Relaxed structures: Fd-3m TiW(110) [bcc (110)] on Pnma Ru2Si(001)

3 cells of TiW(110) on 4 of Ru2Si(001), with [1-1-2] along [010]; the film is strained by +3.1% and −4.2% in the plane and +0.7% along its normal. The learned potential PET-MAD placed the film on the substrate, for up to three pairs of terminations. DFT then relaxed up to 6 Å on each side of the interface, with the rest of the substrate held and the rest of the film rigid, and the same atoms of each slab alone.

The interface (64 Ru, 32 Si, 36 Ti and 36 W atoms), relaxed in r2SCAN+rVV10:
168
Lattice="8.007 0 0 0 10.5207 0 0 0 40.32" pbc="T T F"
Ru 3.002 4.013 6.943
Ru 7.005 4.013 6.943
Ru 3.002 9.274 6.943
Ru 7.005 9.274 6.943
Si 3 1.542 7.056
Si 7.004 1.542 7.056
Si 3 6.802 7.056
Si 7.004 6.802 7.056
Ru 1.004 5.18 7.719
Ru 5.007 5.18 7.719
Ru 1.004 10.441 7.719
Ru 5.007 10.441 7.719
Ru 0.998 2.482 8.216
Ru 5.002 2.482 8.216
Ru 0.998 7.742 8.216
Ru 5.002 7.742 8.216
Si 3.002 3.625 9.221
Si 7.006 3.625 9.221
Si 3.002 8.885 9.221
Si 7.006 8.885 9.221
Ru 3.002 0.874 9.398
Ru 7.005 0.874 9.398
Ru 3.002 6.134 9.398
Ru 7.005 6.134 9.398
Ru 1.001 4.379 10.278
Ru 5.004 4.379 10.278
Ru 1.001 9.64 10.278
Ru 5.004 9.64 10.278
Si 1 1.576 10.57
Si 5.004 1.576 10.57
Si 1 6.836 10.57
Si 5.004 6.836 10.57
Ru 3.001 2.708 11.446
Ru 7.005 2.708 11.446
Ru 3.001 7.969 11.446
Ru 7.005 7.969 11.446
Ru 3.003 0.074 11.973
Ru 7.006 0.074 11.973
Ru 3.003 5.334 11.973
Ru 7.006 5.334 11.973
Si 1.001 4.206 12.82
Si 5.004 4.206 12.82
Si 1.001 9.467 12.82
Si 5.004 9.467 12.82
Ru 1.001 1.753 13.059
Ru 5.004 1.753 13.059
Ru 1.001 7.013 13.059
Ru 5.004 7.013 13.059
Ru 3.003 3.508 14.026
Ru 7.006 3.508 14.026
Ru 3.003 8.768 14.026
Ru 7.006 8.768 14.026
Si 3.003 1.054 14.264
Si 7.006 1.054 14.264
Si 3.003 6.314 14.264
Si 7.006 6.314 14.264
Ru 1.001 5.186 15.111
Ru 5.004 5.186 15.111
Ru 1.001 10.447 15.111
Ru 5.004 10.447 15.111
Ru 4.994 2.594 15.64
Ru 1.034 7.846 15.613
Ru 4.975 7.845 15.617
Ru 1.01 2.589 15.661
Si 7.063 3.735 16.519
Si 6.955 8.885 16.543
Si 2.986 3.691 16.645
Si 3.043 8.938 16.594
Ru 7.007 0.778 16.651
Ru 2.949 0.862 16.716
Ru 7.011 6.147 16.66
Ru 3.005 6.126 16.759
Si 4.913 1.501 17.735
Ru 5.072 4.404 17.724
Ru 0.998 9.604 17.668
Si 0.967 1.54 17.832
Si 0.992 6.856 17.774
Si 5.014 6.906 17.78
Ru 4.986 9.653 17.82
Ru 0.986 4.392 17.907
Ru 6.816 2.462 18.722
Ru 7.038 8.016 18.84
Ru 3.05 2.677 18.938
Ru 3.069 7.974 18.997
Ru 3.268 5.392 19.372
Ru 2.58 0.141 19.576
Ru 7.245 10.489 19.747
Si 4.919 3.615 20.039
Si 1.071 8.921 20.005
Ru 4.903 0.856 20.133
Ru 5.557 6.249 20.061
Ru 0.927 6.538 20.145
Si 5.079 8.8 20.054
Ru 0.815 2.018 20.207
Si 1.603 4.253 20.341
Ru 7.256 4.377 20.323
Ti 6.208 2.177 21.812
Ti 3.229 6.565 21.754
Ti 3.198 9.299 21.822
W 0.666 0.253 22.074
W 3.273 1.334 22.084
Ti 5.962 10.095 22.14
W 3.314 3.903 22.169
Ti 0.526 5.65 22.343
W 5.88 7.454 22.263
W 0.443 8.2 22.322
Ti 0.657 3.008 22.383
W 5.876 4.819 22.351
W 4.593 0.411 24.347
Ti 4.623 2.992 24.346
Ti 1.948 10.011 24.335
W 7.275 1.253 24.384
Ti 1.978 2.081 24.424
Ti 4.531 5.708 24.382
W 1.903 7.397 24.408
W 4.528 8.347 24.37
Ti 7.234 9.192 24.428
W 7.246 3.902 24.492
W 1.954 4.756 24.462
Ti 7.191 6.573 24.509
Ti 3.252 9.15 26.636
Ti 5.912 10.078 26.629
W 0.588 0.393 26.656
W 3.261 1.261 26.658
Ti 5.924 2.139 26.657
Ti 0.581 3.007 26.664
W 3.257 3.902 26.667
W 5.907 4.786 26.682
Ti 0.589 5.637 26.679
Ti 3.225 6.553 26.651
W 5.892 7.437 26.697
W 0.577 8.293 26.681
W 4.577 0.403 28.919
W 7.247 1.276 28.921
Ti 1.909 2.148 28.921
Ti 4.58 3.037 28.921
W 7.246 3.91 28.919
W 1.909 4.783 28.921
Ti 4.578 5.655 28.921
Ti 7.249 6.544 28.921
W 1.908 7.417 28.919
W 4.578 8.29 28.921
Ti 7.247 9.162 28.921
Ti 1.911 10.051 28.921
W 0.582 0.398 31.191
W 3.236 1.283 31.193
Ti 5.909 2.153 31.152
Ti 0.577 3.034 31.151
W 3.251 3.905 31.191
W 5.905 4.79 31.193
Ti 0.571 5.66 31.152
Ti 3.246 6.541 31.151
W 5.92 7.412 31.191
W 0.567 8.297 31.193
Ti 3.24 9.167 31.152
Ti 5.915 10.048 31.151
W 4.583 0.406 33.265
W 7.237 1.276 33.263
W 7.253 3.913 33.265
W 1.899 4.783 33.263
W 1.914 7.42 33.265
W 4.568 8.29 33.263
Ti 1.891 2.166 33.454
Ti 4.594 3.021 33.455
Ti 4.56 5.673 33.454
Ti 7.263 6.528 33.455
Ti 7.229 9.18 33.454
Ti 1.925 10.035 33.455

The strained slab of Fd-3m TiW(110) [bcc (110)] alone (36 Ti and 36 W atoms), relaxed in r2SCAN+rVV10:
72
Lattice="8.007 0 0 0 10.5207 0 0 0 25.6" pbc="T T F"
Ti 5.872 2.143 7.111
Ti 0.632 2.979 7.11
Ti 0.533 5.65 7.111
Ti 3.3 6.486 7.11
Ti 3.202 9.156 7.111
Ti 5.969 9.993 7.11
W 0.631 0.366 7.339
W 3.202 1.249 7.339
W 3.301 3.873 7.339
W 5.871 4.756 7.339
W 5.97 7.38 7.339
W 0.533 8.263 7.339
W 4.595 0.363 9.405
W 7.246 1.253 9.405
Ti 1.914 2.124 9.433
Ti 4.589 2.998 9.433
W 7.264 3.87 9.405
W 1.908 4.76 9.405
Ti 4.583 5.631 9.433
Ti 7.258 6.505 9.433
W 1.926 7.377 9.405
W 4.577 8.267 9.405
Ti 7.252 9.138 9.432
Ti 1.92 10.012 9.433
W 0.577 0.376 11.678
W 3.257 1.24 11.677
Ti 5.939 2.103 11.655
Ti 0.565 3.018 11.655
W 3.246 3.882 11.678
W 5.926 4.747 11.678
Ti 0.601 5.61 11.655
Ti 3.234 6.525 11.655
W 5.915 7.389 11.678
W 0.588 8.254 11.677
Ti 3.27 9.117 11.655
Ti 5.902 10.032 11.655
W 4.585 0.371 13.925
W 7.255 1.244 13.926
Ti 1.917 2.117 13.927
Ti 4.588 3.005 13.926
W 7.254 3.878 13.925
W 1.917 4.751 13.926
Ti 4.586 5.624 13.927
Ti 7.257 6.512 13.926
W 1.916 7.385 13.925
W 4.585 8.258 13.926
Ti 7.255 9.13 13.927
Ti 1.919 10.019 13.926
W 0.59 0.367 16.197
W 3.244 1.252 16.198
Ti 5.917 2.122 16.158
Ti 0.585 3.002 16.157
W 3.259 3.874 16.197
W 5.913 4.758 16.198
Ti 0.579 5.629 16.158
Ti 3.254 6.509 16.157
W 5.928 7.38 16.197
W 0.575 8.265 16.198
Ti 3.248 9.136 16.158
Ti 5.923 10.016 16.157
W 4.591 0.374 18.271
W 7.245 1.244 18.268
W 7.26 3.881 18.271
W 1.907 4.751 18.268
W 1.922 7.388 18.271
W 4.576 8.258 18.268
Ti 1.899 2.135 18.459
Ti 4.602 2.989 18.461
Ti 4.568 5.642 18.459
Ti 7.271 6.496 18.461
Ti 7.237 9.149 18.459
Ti 1.933 10.003 18.461
